Relaxed structures from a DFT study of Ge on Al's site at the intrinsic stacking fault on (111) in AlN (F-43m)

They can include metastable forms, forms that only their symmetry keeps from distorting, and reference structures, such as a clean host or a free molecule. Many lattices were held, and may come from another functional. Learned potentials proposed many of the starting structures, and made any amorphous part.

A periodic cell with the fault and a point defect at one site (131 Al, 1 Ge and 132 N atoms, charge +1), relaxed in r2SCAN:
264
Lattice="9.2651 -5.3492 0 0 10.6984 0 0 0 27.6933" pbc="T T T"
Al 4.633 -2.675 0.022
Al 7.721 -2.675 0.022
Al 0 -0.001 0.022
Al 3.088 -0.001 0.022
Al 6.177 -0.001 0.022
Al 1.544 2.674 0.022
Al 4.633 2.674 0.022
Al 7.721 2.674 0.022
Al 0 5.348 0.022
Al 3.088 5.348 0.022
Al 6.177 5.348 0.022
Al 1.544 8.023 0.022
N 4.633 -2.675 1.915
N 7.722 -2.675 1.915
N 0.001 -0.001 1.915
N 3.089 -0.001 1.915
N 6.177 -0.001 1.915
N 1.545 2.674 1.915
N 4.633 2.674 1.915
N 7.722 2.674 1.915
N 0.001 5.348 1.915
N 3.089 5.348 1.915
N 6.178 5.348 1.915
N 1.545 8.023 1.915
Al 6.177 -3.567 2.54
Al 1.545 -0.892 2.54
Al 4.633 -0.892 2.54
Al 7.722 -0.892 2.54
Al 0.001 1.782 2.54
Al 3.089 1.782 2.54
Al 6.178 1.782 2.54
Al 1.545 4.457 2.54
Al 4.633 4.457 2.54
Al 7.722 4.457 2.54
Al 0.001 7.132 2.54
Al 3.089 7.131 2.54
N 6.178 -3.567 4.436
N 1.546 -0.892 4.436
N 4.634 -0.892 4.436
N 7.722 -0.892 4.436
N 0.001 1.783 4.436
N 3.09 1.782 4.436
N 6.178 1.782 4.436
N 1.546 4.457 4.436
N 4.634 4.457 4.436
N 7.723 4.457 4.436
N 0.002 7.132 4.436
N 3.09 7.131 4.436
Al 7.722 -4.458 5.057
Al 3.09 -1.784 5.057
Al 6.178 -1.784 5.057
Al 1.546 0.891 5.057
Al 4.634 0.891 5.057
Al 7.722 0.891 5.057
Al 0.001 3.566 5.057
Al 3.09 3.565 5.057
Al 6.178 3.566 5.057
Al 1.546 6.24 5.057
Al 4.634 6.24 5.057
Al 0.002 8.915 5.057
N 7.723 -4.458 6.956
N 3.091 -1.784 6.956
N 6.179 -1.784 6.956
N 1.547 0.891 6.956
N 4.635 0.891 6.956
N 7.723 0.891 6.956
N 0.002 3.566 6.956
N 3.091 3.565 6.956
N 6.179 3.566 6.956
N 1.547 6.24 6.956
N 4.635 6.24 6.956
N 0.003 8.915 6.956
Al 4.635 -2.676 7.573
Al 7.723 -2.675 7.573
Al 0.002 -0.001 7.573
Al 3.091 -0.001 7.572
Al 6.179 -0.001 7.573
Al 1.546 2.674 7.572
Al 4.636 2.674 7.572
Al 7.724 2.674 7.573
Al 0.002 5.349 7.573
Al 3.091 5.349 7.573
Al 6.179 5.349 7.573
Al 1.546 8.023 7.573
N 4.635 -2.676 9.475
N 7.723 -2.675 9.475
N 0.002 0 9.476
N 3.09 -0.001 9.475
N 6.179 0 9.476
N 1.546 2.674 9.475
N 4.635 2.674 9.475
N 7.723 2.674 9.475
N 0.002 5.349 9.475
N 3.091 5.348 9.475
N 6.179 5.349 9.475
N 1.546 8.023 9.475
Al 6.179 -3.567 10.091
Al 4.635 -0.894 10.088
Al 7.723 -0.892 10.091
Al 0 1.783 10.088
Al 3.091 1.782 10.08
Al 6.181 1.783 10.088
Al 1.545 4.459 10.088
Al 4.636 4.459 10.088
Al 7.723 4.457 10.091
Al 0.002 7.132 10.091
Al 3.091 7.132 10.091
Al 1.546 9.804 10.088
N 6.178 -3.566 11.995
N 1.546 -0.891 11.996
N 4.634 -0.891 11.996
N 7.723 -0.892 11.994
N 0.002 1.782 11.996
N 3.09 1.783 11.993
N 6.178 1.782 11.996
N 1.546 4.457 11.996
N 4.634 4.457 11.996
N 7.722 4.457 11.994
N 0.002 7.132 11.995
N 3.09 7.132 11.994
Al 6.18 -1.784 12.611
Al 1.544 0.89 12.582
Al 4.636 0.89 12.582
Al 7.724 0.89 12.611
Al -0.001 3.567 12.612
Al 3.09 3.568 12.582
Al 6.181 3.567 12.612
Al 1.546 6.243 12.611
Al 4.634 6.243 12.611
Al 7.72 6.239 12.611
Al 0 8.914 12.611
Al 3.09 8.912 12.612
N 7.727 -4.458 14.501
N 3.089 -1.783 14.503
N 6.175 -1.778 14.501
N 1.559 0.899 14.504
N 4.619 0.899 14.504
N 7.716 0.891 14.501
N 3.089 3.55 14.504
N 0.002 3.566 14.503
N 6.177 3.566 14.503
N 1.548 6.236 14.501
N 4.631 6.236 14.501
N 0.003 8.92 14.501
Al 6.178 -3.566 15.119
Al 9.243 -3.553 15.13
Al 4.633 -0.918 15.13
Al 7.719 -0.89 15.123
Ge 3.089 1.783 15.128
Al 6.2 1.797 15.13
Al 1.522 4.47 15.13
Al 4.657 4.47 15.13
Al 7.724 4.459 15.123
Al 0.001 7.132 15.119
Al 3.089 7.129 15.123
Al 1.545 9.78 15.13
N 6.177 -3.566 17.001
N 1.546 -0.89 17.004
N 4.631 -0.89 17.004
N 7.721 -0.892 17.004
N 0.002 1.783 17.004
N 3.088 1.783 16.997
N 6.174 1.783 17.004
N 1.545 4.455 17.004
N 4.632 4.455 17.004
N 7.721 4.457 17.004
N 0 7.132 17.001
N 3.088 7.132 17.004
Al 6.18 -1.786 17.632
Al 9.262 -1.781 17.636
Al 1.518 0.876 17.644
Al 4.659 0.876 17.644
Al 7.725 0.89 17.632
Al 3.088 3.596 17.644
Al 6.18 3.568 17.636
Al 9.262 3.563 17.632
Al 1.543 6.245 17.632
Al 4.634 6.245 17.632
Al 7.717 6.239 17.632
Al 3.088 8.911 17.636
N 7.721 -4.457 19.517
N 3.088 -1.783 19.518
N 6.175 -1.783 19.517
N 1.547 0.893 19.516
N 4.628 0.893 19.516
N 7.719 0.892 19.517
N -0.001 3.566 19.518
N 3.088 3.562 19.516
N 6.176 3.566 19.519
N 1.543 6.239 19.517
N 4.632 6.239 19.517
N 0.001 8.916 19.517
Al 7.719 -2.674 20.156
Al 3.088 -0.004 20.159
Al 6.178 -0.001 20.157
Al 9.264 0.001 20.156
Al 1.541 2.676 20.159
Al 4.635 2.676 20.159
Al 7.721 2.675 20.156
Al 6.177 5.35 20.156
Al 9.263 5.348 20.157
Al 3.088 5.351 20.157
Al 1.543 8.023 20.156
Al 4.632 8.022 20.156
N 7.72 -2.675 22.041
N 0 0 22.041
N 3.088 0 22.042
N 6.175 0 22.041
N 9.264 0 22.041
N 1.544 2.674 22.042
N 4.632 2.674 22.042
N 7.72 2.674 22.042
N 3.088 5.348 22.041
N 6.176 5.349 22.041
N 1.544 8.023 22.041
N 4.632 8.023 22.041
Al 6.176 -3.566 22.678
Al 9.264 -3.566 22.678
Al 4.632 -0.893 22.678
Al 7.72 -0.892 22.678
Al 3.088 1.783 22.679
Al 6.177 1.783 22.678
Al 1.543 4.458 22.678
Al 4.632 4.458 22.678
Al 7.72 4.457 22.678
Al -0.001 7.132 22.678
Al 3.088 7.132 22.678
Al 1.543 9.806 22.678
N 6.176 -3.567 24.565
N 1.544 -0.892 24.565
N 4.632 -0.892 24.565
N 7.72 -0.892 24.565
N 0 1.783 24.565
N 3.088 1.783 24.565
N 6.176 1.783 24.565
N 1.544 4.457 24.565
N 4.632 4.457 24.565
N 7.721 4.457 24.565
N 0 7.132 24.565
N 3.088 7.131 24.565
Al 7.72 -4.458 25.197
Al 3.088 -1.784 25.197
Al 6.176 -1.784 25.197
Al 1.544 0.891 25.197
Al 4.632 0.891 25.197
Al 7.721 0.891 25.197
Al -0.001 3.566 25.197
Al 3.088 3.566 25.197
Al 6.177 3.566 25.197
Al 1.544 6.24 25.197
Al 4.632 6.24 25.197
Al 0 8.915 25.197
N 7.721 -4.458 27.087
N 3.088 -1.784 27.087
N 6.177 -1.784 27.087
N 1.544 0.891 27.087
N 4.633 0.891 27.087
N 7.721 0.891 27.087
N 0 3.565 27.087
N 3.088 3.565 27.087
N 6.177 3.565 27.087
N 1.544 6.24 27.087
N 4.633 6.24 27.087
N 0 8.915 27.087

A periodic cell with the fault and a point defect at one site (131 Al, 1 Ge and 132 N atoms, charge +1), relaxed in r2SCAN:
264
Lattice="9.2651 -5.3492 0 0 10.6984 0 0 0 27.6933" pbc="T T T"
Al 4.634 -2.675 0.019
Al 7.722 -2.675 0.019
Al 0.001 0 0.019
Al 3.09 0 0.019
Al 6.178 0 0.019
Al 1.545 2.675 0.019
Al 4.634 2.675 0.019
Al 7.722 2.675 0.019
Al 0.001 5.349 0.019
Al 3.09 5.349 0.019
Al 6.178 5.349 0.019
Al 1.545 8.024 0.019
N 4.633 -2.675 1.915
N 7.721 -2.675 1.915
N 0.001 0 1.915
N 3.089 0 1.915
N 6.177 0 1.915
N 1.545 2.674 1.915
N 4.633 2.674 1.915
N 7.722 2.674 1.915
N 0.001 5.349 1.915
N 3.089 5.349 1.915
N 6.177 5.349 1.915
N 1.545 8.023 1.915
Al 6.177 -3.566 2.537
Al 1.545 -0.892 2.536
Al 4.633 -0.892 2.537
Al 7.721 -0.892 2.536
Al 0 1.783 2.536
Al 3.089 1.783 2.537
Al 6.177 1.783 2.536
Al 1.545 4.457 2.537
Al 4.633 4.457 2.536
Al 7.721 4.457 2.537
Al 0 7.132 2.537
Al 3.089 7.132 2.537
N 6.177 -3.566 4.436
N 1.544 -0.892 4.436
N 4.633 -0.892 4.436
N 7.721 -0.892 4.436
N 0 1.783 4.436
N 3.089 1.783 4.436
N 6.177 1.783 4.436
N 1.545 4.457 4.436
N 4.633 4.457 4.436
N 7.721 4.457 4.436
N 0 7.132 4.436
N 3.089 7.131 4.436
Al 7.721 -4.458 5.053
Al 6.177 -1.783 5.053
Al 1.544 0.891 5.052
Al 4.633 0.891 5.053
Al 7.721 0.891 5.053
Al 0 3.566 5.053
Al 3.089 3.566 5.053
Al 6.177 3.566 5.053
Al 1.544 6.24 5.054
Al 4.633 6.24 5.053
Al 0 8.914 5.053
Al 3.089 8.914 5.053
N 7.721 -4.457 6.955
N 3.089 -1.783 6.955
N 6.177 -1.782 6.955
N 1.545 0.892 6.956
N 4.633 0.893 6.955
N 7.721 0.892 6.954
N 0 3.567 6.955
N 3.09 3.567 6.955
N 6.177 3.567 6.955
N 1.545 6.241 6.955
N 4.633 6.241 6.954
N 0.001 8.915 6.955
Al 4.633 -2.675 7.569
Al 7.72 -2.673 7.568
Al 3.091 -0.001 7.564
Al 6.178 0.001 7.57
Al 1.545 2.677 7.564
Al 4.634 2.676 7.568
Al 7.721 2.674 7.57
Al 6.176 5.35 7.57
Al 9.264 5.349 7.564
Al 0 5.351 7.57
Al 3.089 5.35 7.57
Al 1.545 8.022 7.568
N 4.634 -2.674 9.472
N 7.723 -2.674 9.476
N 0.001 0 9.473
N 3.089 0.001 9.473
N 6.178 0 9.472
N 1.545 2.676 9.473
N 4.632 2.675 9.477
N 7.721 2.675 9.472
N 6.177 5.35 9.472
N 0.001 5.351 9.472
N 3.089 5.351 9.472
N 1.545 8.026 9.477
Al 1.545 -0.892 10.06
Al 4.638 -0.893 10.088
Al 7.722 -0.888 10.089
Al 0 1.784 10.059
Al 3.09 1.784 10.06
Al 6.179 1.782 10.089
Al 9.263 1.783 10.089
Al 1.545 4.464 10.088
Al 4.633 4.461 10.089
Al 7.717 4.456 10.088
Al 3.092 7.132 10.089
Al 6.176 7.131 10.089
N 6.182 -3.565 11.989
N 1.545 -0.879 11.992
N 4.633 -0.891 11.99
N 7.724 -0.894 11.989
N 0.01 1.779 11.991
N 3.08 1.778 11.992
N 6.173 1.784 11.989
N 1.545 4.458 11.99
N 4.631 4.454 11.989
N 7.722 4.459 11.99
N 0.003 7.137 11.989
N 3.087 7.137 11.989
Al 3.113 -1.796 12.628
Al 6.181 -1.784 12.621
Ge 1.545 0.893 12.616
Al 4.658 0.878 12.628
Al 7.722 0.892 12.619
Al 0.001 3.595 12.628
Al 3.089 3.595 12.628
Al 6.175 3.565 12.621
Al 9.242 3.554 12.628
Al 1.545 6.245 12.621
Al 4.633 6.241 12.619
Al 7.698 6.227 12.628
N 7.724 -4.458 14.501
N 3.089 -1.781 14.501
N 6.177 -1.783 14.501
N 1.545 0.892 14.487
N 4.631 0.891 14.501
N 7.722 0.892 14.499
N 0.002 3.565 14.501
N 3.088 3.565 14.501
N 6.178 3.566 14.501
N 1.545 6.241 14.501
N 4.633 6.241 14.499
N 0.001 8.918 14.501
Al 6.173 -3.564 15.13
Al 9.242 -3.552 15.139
Al 4.637 -0.893 15.133
Al 7.719 -0.888 15.13
Al 3.113 1.797 15.14
Al 6.182 1.784 15.13
Al 1.545 4.462 15.133
Al 4.637 4.461 15.13
Al 7.718 4.456 15.133
Al 0 7.129 15.13
Al 3.09 7.128 15.13
Al 1.545 9.779 15.139
N 6.178 -3.567 17.006
N 1.545 -0.887 17.004
N 4.633 -0.892 17.007
N 7.722 -0.893 17.006
N 0.005 1.78 17.004
N 3.084 1.78 17.004
N 6.176 1.782 17.006
N 1.544 4.457 17.007
N 4.631 4.456 17.006
N 7.721 4.457 17.007
N 0 7.133 17.006
N 3.089 7.133 17.006
Al 3.091 -1.784 17.637
Al 6.178 -1.784 17.635
Al 1.544 0.891 17.645
Al 4.635 0.889 17.637
Al 7.721 0.891 17.635
Al 0.001 3.568 17.637
Al 3.088 3.568 17.637
Al 6.176 3.565 17.635
Al 9.263 3.565 17.637
Al 1.545 6.242 17.635
Al 4.633 6.24 17.635
Al 7.72 6.238 17.637
N 7.722 -4.458 19.52
N 3.088 -1.784 19.52
N 6.177 -1.784 19.52
N 1.544 0.891 19.524
N 4.632 0.891 19.52
N 7.721 0.891 19.52
N 0 3.564 19.521
N 3.088 3.564 19.521
N 6.177 3.565 19.52
N 1.544 6.24 19.52
N 4.633 6.24 19.52
N 0.001 8.915 19.52
Al 4.633 -2.676 20.156
Al 7.721 -2.675 20.157
Al 3.089 -0.001 20.159
Al 6.177 -0.001 20.156
Al 1.544 2.675 20.159
Al 4.633 2.674 20.157
Al 7.721 2.674 20.156
Al 0 5.349 20.156
Al 3.089 5.349 20.156
Al 6.177 5.348 20.156
Al 1.544 8.022 20.157
Al -0.001 10.697 20.159
N 4.633 -2.675 22.044
N 7.721 -2.675 22.044
N 0 -0.001 22.045
N 3.088 -0.001 22.045
N 6.176 0 22.044
N 1.544 2.674 22.045
N 4.632 2.674 22.044
N 7.721 2.674 22.044
N 0 5.349 22.044
N 3.088 5.348 22.044
N 6.177 5.349 22.044
N 1.544 8.023 22.044
Al 6.177 -3.567 22.677
Al 1.544 -0.892 22.678
Al 4.633 -0.892 22.677
Al 7.721 -0.892 22.677
Al 0 1.783 22.678
Al 3.089 1.783 22.678
Al 6.177 1.783 22.677
Al 1.544 4.458 22.677
Al 4.633 4.457 22.677
Al 7.721 4.457 22.677
Al 0 7.132 22.677
Al 3.089 7.132 22.677
N 6.177 -3.567 24.566
N 1.545 -0.892 24.567
N 4.633 -0.892 24.567
N 7.721 -0.892 24.566
N 0.001 1.783 24.567
N 3.089 1.783 24.567
N 6.177 1.783 24.567
N 1.545 4.457 24.567
N 4.633 4.457 24.567
N 7.721 4.457 24.567
N 0.001 7.132 24.566
N 3.089 7.132 24.567
Al 7.721 -4.458 25.195
Al 3.089 -1.784 25.195
Al 6.178 -1.783 25.195
Al 1.545 0.891 25.195
Al 4.633 0.891 25.195
Al 7.722 0.891 25.195
Al 0 3.566 25.195
Al 3.089 3.566 25.195
Al 6.177 3.566 25.195
Al 1.545 6.24 25.195
Al 4.633 6.24 25.195
Al 0 8.915 25.195
N 7.722 -4.458 27.088
N 3.09 -1.783 27.088
N 6.178 -1.783 27.088
N 1.545 0.891 27.088
N 4.634 0.891 27.088
N 7.722 0.892 27.087
N 0.001 3.566 27.088
N 3.09 3.566 27.088
N 6.178 3.566 27.088
N 1.545 6.241 27.088
N 4.634 6.241 27.088
N 0.001 8.915 27.088

A periodic cell with the fault and a point defect at one site (131 Al, 1 Ge and 132 N atoms, charge +1), relaxed in r2SCAN:
264
Lattice="9.2651 -5.3492 0 0 10.6984 0 0 0 27.6933" pbc="T T T"
Al 4.633 -2.675 0.023
Al 7.722 -2.675 0.023
Al 0.001 0 0.023
Al 3.09 0 0.023
Al 6.178 0 0.023
Al 1.545 2.674 0.023
Al 4.634 2.674 0.023
Al 7.722 2.674 0.023
Al 0.001 5.348 0.023
Al 3.089 5.349 0.023
Al 6.178 5.349 0.023
Al 1.545 8.023 0.023
N 4.632 -2.675 1.914
N 7.721 -2.675 1.914
N 0 -0.001 1.914
N 3.088 -0.001 1.914
N 6.177 -0.001 1.914
N 1.544 2.674 1.914
N 4.633 2.674 1.914
N 7.721 2.674 1.914
N 0 5.348 1.914
N 3.088 5.349 1.914
N 6.177 5.349 1.914
N 1.544 8.023 1.914
Al 6.176 -3.567 2.542
Al 1.544 -0.892 2.543
Al 4.633 -0.892 2.542
Al 7.721 -0.892 2.542
Al 0 1.783 2.542
Al 3.089 1.783 2.542
Al 6.177 1.783 2.542
Al 1.544 4.457 2.542
Al 4.632 4.457 2.542
Al 7.721 4.457 2.542
Al 0 7.132 2.543
Al 3.088 7.132 2.542
N 6.176 -3.567 4.436
N 1.544 -0.892 4.436
N 4.632 -0.892 4.436
N 7.72 -0.892 4.436
N -0.001 1.782 4.436
N 3.088 1.782 4.436
N 6.176 1.783 4.436
N 1.544 4.457 4.436
N 4.632 4.457 4.436
N 7.72 4.457 4.436
N -0.001 7.132 4.436
N 3.088 7.132 4.436
Al 7.72 -4.458 5.06
Al 3.088 -1.784 5.06
Al 6.176 -1.784 5.06
Al 1.544 0.891 5.06
Al 4.632 0.891 5.06
Al 7.72 0.891 5.06
Al -0.001 3.565 5.06
Al 3.088 3.565 5.06
Al 6.176 3.566 5.06
Al 1.544 6.24 5.06
Al 4.632 6.24 5.06
Al -0.001 8.915 5.061
N 7.721 -4.459 6.957
N 3.088 -1.784 6.957
N 6.177 -1.784 6.957
N 1.544 0.891 6.957
N 4.632 0.891 6.957
N 7.721 0.891 6.957
N 0 3.565 6.957
N 3.088 3.565 6.957
N 6.177 3.565 6.957
N 1.544 6.24 6.957
N 4.632 6.24 6.957
N 0 8.915 6.957
Al 4.632 -2.675 7.577
Al 7.721 -2.675 7.577
Al 0 -0.001 7.578
Al 3.088 -0.001 7.578
Al 6.177 -0.001 7.577
Al 1.544 2.674 7.578
Al 4.632 2.674 7.578
Al 7.721 2.674 7.578
Al 0 5.348 7.577
Al 3.088 5.348 7.577
Al 6.176 5.348 7.577
Al 1.544 8.023 7.578
N 4.633 -2.675 9.478
N 7.721 -2.675 9.478
N 0 -0.001 9.479
N 3.088 0 9.479
N 6.177 -0.001 9.478
N 1.544 2.674 9.479
N 4.633 2.674 9.478
N 7.721 2.674 9.478
N 0 5.349 9.478
N 3.088 5.349 9.478
N 6.177 5.349 9.478
N 1.544 8.023 9.478
Al 6.177 -3.567 10.096
Al 1.544 -0.893 10.096
Al 4.633 -0.892 10.096
Al 7.721 -0.892 10.095
Al 0 1.783 10.096
Al 3.089 1.783 10.096
Al 6.177 1.782 10.096
Al 1.544 4.457 10.095
Al 4.633 4.457 10.096
Al 7.721 4.457 10.096
Al 0 7.131 10.096
Al 3.089 7.132 10.096
N 4.633 -0.893 11.999
N 7.721 -0.892 11.998
N -0.001 1.782 12.001
N 3.089 1.783 12.001
N 6.177 1.782 11.999
N 1.544 4.457 11.999
N 4.633 4.457 11.998
N 7.721 4.457 11.999
N 0 7.131 11.999
N 3.089 7.131 11.999
N 6.177 7.131 11.998
N 1.544 9.805 12.001
Al 6.177 -1.784 12.614
Al 1.544 0.891 12.606
Al 4.635 0.89 12.613
Al 7.721 0.89 12.615
Al 0 3.568 12.613
Al 3.089 3.568 12.613
Al 6.176 3.565 12.614
Al 9.263 3.563 12.613
Al 1.544 6.24 12.614
Al 4.633 6.24 12.615
Al 7.718 6.239 12.613
Al 3.091 8.913 12.613
N 7.722 -4.459 14.509
N 3.088 -1.784 14.509
N 6.177 -1.784 14.506
N 1.544 0.89 14.506
N 4.632 0.89 14.509
N 7.721 0.89 14.507
N 0 3.564 14.509
N 3.088 3.565 14.509
N 6.177 3.565 14.506
N 1.544 6.239 14.506
N 4.633 6.24 14.507
N 0 8.914 14.509
Al 6.175 -3.566 15.113
Al 9.264 -3.566 15.083
Al 4.635 -0.894 15.114
Al 7.719 -0.892 15.112
Al 3.09 1.783 15.082
Al 6.179 1.783 15.113
Al 1.544 4.459 15.113
Al 4.635 4.458 15.112
Al 7.719 4.455 15.114
Al 0 7.128 15.113
Al 3.089 7.129 15.113
Al 1.544 9.804 15.083
N 6.182 -3.567 17.003
N 1.545 -0.877 17.007
N 4.633 -0.892 17.005
N 7.723 -0.897 17.003
N 0.014 1.774 17.007
N 3.075 1.774 17.007
N 6.172 1.782 17.003
N 1.545 4.456 17.004
N 4.631 4.452 17.003
N 7.722 4.457 17.005
N 0.004 7.135 17.003
N 3.086 7.135 17.003
Al 3.112 -1.797 17.631
Al 6.18 -1.786 17.625
Ge 1.545 0.89 17.63
Al 4.656 0.877 17.631
Al 7.721 0.89 17.621
Al 0.001 3.592 17.631
Al 3.089 3.592 17.631
Al 6.175 3.563 17.625
Al 9.242 3.552 17.631
Al 1.545 6.243 17.625
Al 4.633 6.24 17.621
Al 7.698 6.226 17.631
N 7.724 -4.458 19.514
N 3.088 -1.783 19.513
N 6.177 -1.784 19.514
N 1.545 0.891 19.507
N 4.632 0.891 19.513
N 7.722 0.89 19.512
N 0.001 3.563 19.513
N 3.09 3.563 19.513
N 6.179 3.566 19.514
N 1.545 6.239 19.514
N 4.634 6.24 19.511
N 0.003 8.916 19.513
Al 7.718 -2.673 20.153
Al 3.115 -0.015 20.162
Al 6.182 -0.002 20.152
Al 1.546 2.703 20.162
Al 4.637 2.676 20.153
Al 7.719 2.67 20.152
Al 6.174 5.347 20.152
Al 9.241 5.334 20.162
Al 0 5.352 20.152
Al 3.091 5.352 20.152
Al 1.545 8.018 20.153
Al 4.637 8.02 20.152
N 4.633 -2.675 22.037
N 7.722 -2.675 22.037
N 0.005 0.001 22.035
N 3.086 0.001 22.035
N 6.177 0 22.037
N 1.545 2.67 22.035
N 4.634 2.674 22.037
N 7.724 2.674 22.037
N 0.001 5.347 22.037
N 3.09 5.347 22.037
N 6.179 5.349 22.037
N 1.546 8.023 22.037
Al 6.177 -3.567 22.677
Al 9.264 -3.565 22.678
Al 4.635 -0.893 22.678
Al 7.721 -0.892 22.677
Al 3.092 1.784 22.678
Al 6.179 1.783 22.677
Al 1.546 4.459 22.677
Al 4.635 4.457 22.676
Al 7.721 4.456 22.677
Al 0.001 7.13 22.677
Al 3.09 7.131 22.677
Al 1.546 9.803 22.678
N 6.177 -3.567 24.562
N 1.545 -0.892 24.562
N 4.633 -0.892 24.561
N 7.722 -0.892 24.562
N 0.001 1.782 24.561
N 3.089 1.782 24.561
N 6.178 1.783 24.562
N 1.545 4.456 24.561
N 4.634 4.457 24.562
N 7.723 4.457 24.561
N 0.001 7.131 24.562
N 3.089 7.131 24.562
Al 7.721 -4.458 25.197
Al 3.089 -1.784 25.198
Al 6.177 -1.784 25.197
Al 1.545 0.891 25.197
Al 4.634 0.891 25.197
Al 7.722 0.891 25.197
Al 0 3.565 25.197
Al 3.09 3.566 25.197
Al 6.178 3.566 25.197
Al 1.545 6.24 25.197
Al 4.633 6.24 25.197
Al 0.001 8.914 25.198
N 7.722 -4.458 27.084
N 3.089 -1.784 27.085
N 6.177 -1.783 27.084
N 1.545 0.891 27.084
N 4.634 0.891 27.084
N 7.722 0.891 27.085
N 0.001 3.565 27.084
N 3.09 3.565 27.084
N 6.178 3.566 27.084
N 1.545 6.24 27.084
N 4.633 6.24 27.084
N 0.001 8.915 27.085
